Relaxed structures: C2/c SrSiO3(100) on Fm-3m K2S(110)

1 cell of SrSiO3(100) on 2 of K2S(110), with [010] along [001]; the film is strained by +3.5% and −4.2% in the plane and +0.8% along its normal. The learned potential PET-MAD placed the film on the substrate, for up to three pairs of terminations. DFT then relaxed up to 6 Å on each side of the interface, with the rest of the substrate held and the rest of the film rigid, and the same atoms of each slab alone.

The interface (28 K, 72 O, 14 S, 24 Si and 24 Sr atoms), relaxed in r2SCAN+rVV10:
162
Lattice="0 7.3655 0 -10.4163 0 0 0 0 53.76" pbc="T T F"
K -7.815 1.71 6.746
K -2.607 1.71 6.746
K -7.815 5.657 6.744
K -2.607 5.657 6.744
S -5.212 7.364 6.913
S -0.004 7.364 6.913
S -7.818 3.683 9.261
S -2.61 3.683 9.261
K -5.211 1.86 9.373
K -0.003 1.86 9.373
K -5.211 5.505 9.377
K -0.003 5.505 9.377
S -5.208 0 11.925
S 0 0 11.925
K -7.812 1.841 11.925
K -2.604 1.841 11.925
K -7.812 5.524 11.925
K -2.604 5.524 11.925
K -5.208 1.841 14.529
K 0 1.841 14.529
S -7.812 3.683 14.529
S -2.604 3.683 14.529
K -5.208 5.524 14.529
K 0 5.524 14.529
S -5.208 0 17.133
S 0 0 17.133
K -7.812 1.841 17.133
K -2.604 1.841 17.133
K -7.812 5.524 17.133
K -2.604 5.524 17.133
K -10.377 1.959 19.61
K -5.228 1.891 19.653
S -2.668 3.623 19.719
S -7.758 3.816 19.715
K -0.141 5.525 19.815
K -5.103 5.628 19.87
S -10.194 0.141 22.127
K -2.636 1.437 22.065
K -7.583 2.087 22.125
K -7.867 5.566 22.461
S -5.396 0.136 22.629
K -4.161 4.903 23.771
O -2.974 2.429 24.388
O -8.491 3.777 24.405
Sr -9.746 1.536 24.451
O -5.862 3.753 25.38
Sr -4.931 1.212 25.469
Si -7.399 3.442 25.534
Si -2.245 3.004 25.659
O -2.347 4.665 25.746
O -7.531 1.775 25.761
O -0.685 2.716 25.886
Sr -10.21 5.136 26.149
O -9.346 0.054 26.424
O -4.132 6.506 26.466
Si -8.054 0.799 27.015
O -3.003 2.349 26.988
O -7.983 4.115 26.96
Si -2.863 5.704 26.951
O -1.549 6.44 27.487
O -6.833 0.018 27.62
Sr -5.843 5.204 27.994
Sr -0.741 1.317 28.071
O -8.599 1.864 28.184
O -3.317 4.669 28.189
Si -3.511 3.018 28.43
Si -8.628 3.522 28.4
O -10.15 3.981 28.413
O -5.058 2.76 28.58
O -2.433 2.602 29.54
O -7.637 3.904 29.57
Sr -6.563 1.405 29.872
Sr -1.357 5.086 29.874
O -0.243 0.217 30.169
O -5.455 6.224 30.191
O -8.111 0.239 31.329
O -2.885 6.33 31.305
Si -4.435 6.651 31.333
Si -9.646 7.208 31.333
O -4.559 0.942 31.529
O -9.746 5.548 31.535
Sr -2.017 1.505 31.737
Sr -7.208 4.98 31.748
O -6.316 2.729 32.196
O -1.101 3.749 32.206
O -10.265 0.49 32.749
Si -5.041 1.973 32.753
Si -10.241 4.517 32.755
O -5.016 5.998 32.761
O -3.763 2.736 33.303
O -8.966 3.766 33.314
Sr -8.077 1.511 33.759
Sr -2.85 4.983 33.77
O -5.539 0.942 33.971
O -0.31 5.548 33.978
O -1.981 0.161 34.206
O -7.173 6.252 34.173
Si -5.639 6.648 34.174
Si -0.432 7.205 34.177
O -9.826 0.263 35.319
O -4.629 6.274 35.342
Sr -3.515 1.403 35.636
Sr -8.721 5.087 35.635
O -2.401 3.9 35.931
O -7.613 2.541 35.953
O -5.043 2.647 37.068
Si -6.593 2.969 37.095
Si -1.387 3.525 37.095
O -10.269 3.921 37.092
O -1.487 1.866 37.298
O -6.717 4.625 37.292
Sr -9.366 1.297 37.511
Sr -4.175 5.187 37.5
O -3.259 0.067 37.969
O -8.473 6.412 37.958
Si -1.983 0.834 38.517
O -7.174 2.316 38.523
O -2.007 4.173 38.511
Si -7.199 5.656 38.515
O -0.707 0.083 39.077
O -5.921 6.419 39.065
Sr -5.007 1.3 39.533
Sr -10.235 5.194 39.522
O -2.468 1.865 39.74
O -7.696 4.625 39.733
O -9.331 2.569 39.936
Si -7.796 2.965 39.936
Si -2.59 3.522 39.94
O -4.139 3.843 39.968
O -6.787 2.591 41.104
O -1.567 3.945 41.081
Sr -0.462 1.405 41.397
Sr -5.673 5.086 41.399
O -4.596 0.124 41.669
O -9.798 6.306 41.668
O -2.064 0.224 42.812
O -7.254 6.306 42.828
Si -8.785 6.712 42.83
Si -3.593 7.17 42.849
O -8.912 0.995 43.054
Sr -1.093 5.013 43.227
O -3.636 5.52 43.157
Sr -6.419 1.558 43.355
O -0.319 2.724 43.735
O -5.378 3.717 43.821
O -4.207 0.482 44.245
O -9.434 6.097 44.23
Si -9.395 2.035 44.298
Si -4.159 4.527 44.397
O -8.158 2.942 44.634
Sr -2.034 1.487 45.082
O -2.872 3.849 45.082
Sr -7.364 5.109 45.311
O -9.881 1.022 45.527
O -6.393 0.192 45.631
O -4.714 5.556 45.6
O -1.192 6.491 45.567
Si -10.007 6.731 45.687
Si -4.861 7.258 45.688
O -3.747 0.259 46.779
O -9.219 5.967 46.798
Sr -2.613 5.526 46.989

The strained slab of C2/c SrSiO3(100) alone (72 O, 24 Si and 24 Sr atoms), relaxed in r2SCAN+rVV10:
120
Lattice="0 7.3655 0 -10.4163 0 0 0 0 35.84" pbc="T T F"
Sr -9.616 1.807 6.569
O -3.055 2.292 6.757
O -8.506 3.936 6.769
Si -2.247 3.041 7.865
Si -7.393 3.581 7.867
O -5.859 3.89 7.916
O -7.536 1.88 7.979
O -0.646 2.794 7.97
O -2.366 4.696 8.032
Sr -4.902 1.445 8.269
O -9.372 0.162 8.488
Sr -10.219 5.16 8.483
O -4.1 6.629 8.92
Si -8.088 0.847 9.177
O -2.811 2.413 9.323
O -8.045 4.167 9.31
Si -2.859 5.72 9.253
O -6.872 0.037 9.764
O -1.514 6.405 9.81
Sr -5.838 5.237 10.214
Sr -0.74 1.324 10.328
O -8.621 1.843 10.407
O -3.344 4.68 10.495
O -4.997 2.626 10.714
Si -3.463 3.033 10.72
Si -8.659 3.493 10.708
O -10.193 3.914 10.735
O -2.449 2.631 11.882
O -7.654 3.817 11.886
Sr -6.58 1.413 12.154
Sr -1.374 5.095 12.156
O -0.259 0.226 12.45
O -5.471 6.232 12.472
O -8.128 0.247 13.611
O -2.902 6.338 13.587
Si -4.452 6.66 13.615
Si -9.662 7.216 13.614
O -4.575 0.951 13.811
O -9.762 5.557 13.817
Sr -2.033 1.513 14.019
Sr -7.225 4.989 14.03
O -6.332 2.738 14.477
O -1.118 3.758 14.488
O -10.282 0.499 15.03
Si -5.058 1.982 15.034
Si -10.258 4.526 15.036
O -5.032 6.007 15.043
O -3.78 2.745 15.585
O -8.982 3.774 15.596
Sr -8.094 1.52 16.041
Sr -2.866 4.992 16.052
O -5.555 0.95 16.252
O -0.327 5.557 16.259
O -1.998 0.169 16.487
O -7.19 6.26 16.455
Si -5.655 6.656 16.456
Si -0.449 7.213 16.459
O -9.842 0.271 17.6
O -4.646 6.282 17.623
Sr -3.532 1.412 17.918
Sr -8.737 5.096 17.916
O -7.629 2.549 18.235
O -2.417 3.908 18.213
O -5.06 2.655 19.349
Si -6.609 2.977 19.377
Si -1.403 3.533 19.377
O -10.286 3.93 19.373
O -1.504 1.874 19.579
O -6.733 4.633 19.574
Sr -9.383 1.306 19.792
Sr -4.191 5.196 19.781
O -8.49 6.421 20.239
O -3.276 0.075 20.25
Si -1.999 0.843 20.799
O -7.19 2.324 20.805
O -2.023 4.181 20.793
Si -7.216 5.665 20.797
O -5.937 6.428 21.347
O -0.724 0.091 21.358
Sr -5.024 1.309 21.814
Sr -10.251 5.203 21.803
O -2.484 1.874 22.021
O -7.713 4.633 22.015
O -9.348 2.577 22.217
Si -7.813 2.974 22.218
Si -2.606 3.531 22.221
O -4.155 3.852 22.249
O -6.804 2.6 23.386
O -1.583 3.954 23.363
Sr -0.479 1.413 23.678
Sr -5.689 5.095 23.68
O -9.815 6.315 23.95
O -4.613 0.133 23.951
O -2.08 0.233 25.093
O -7.27 6.315 25.109
Si -8.802 6.721 25.111
Si -3.61 7.178 25.131
O -8.928 1.004 25.335
O -3.653 5.528 25.439
Sr -1.109 5.022 25.508
Sr -6.436 1.567 25.637
O -0.336 2.732 26.017
O -5.394 3.726 26.103
O -4.223 0.49 26.527
O -9.451 6.105 26.512
Si -9.412 2.044 26.58
Si -4.176 4.536 26.678
O -8.174 2.951 26.916
Sr -2.05 1.496 27.363
O -2.889 3.858 27.363
Sr -7.38 5.118 27.593
O -9.897 1.03 27.809
O -1.208 6.499 27.849
O -6.41 0.201 27.913
O -4.731 5.564 27.882
Si -10.023 6.739 27.969
Si -4.878 7.266 27.97
O -3.763 0.267 29.061
O -9.235 5.975 29.079
Sr -2.629 5.535 29.271
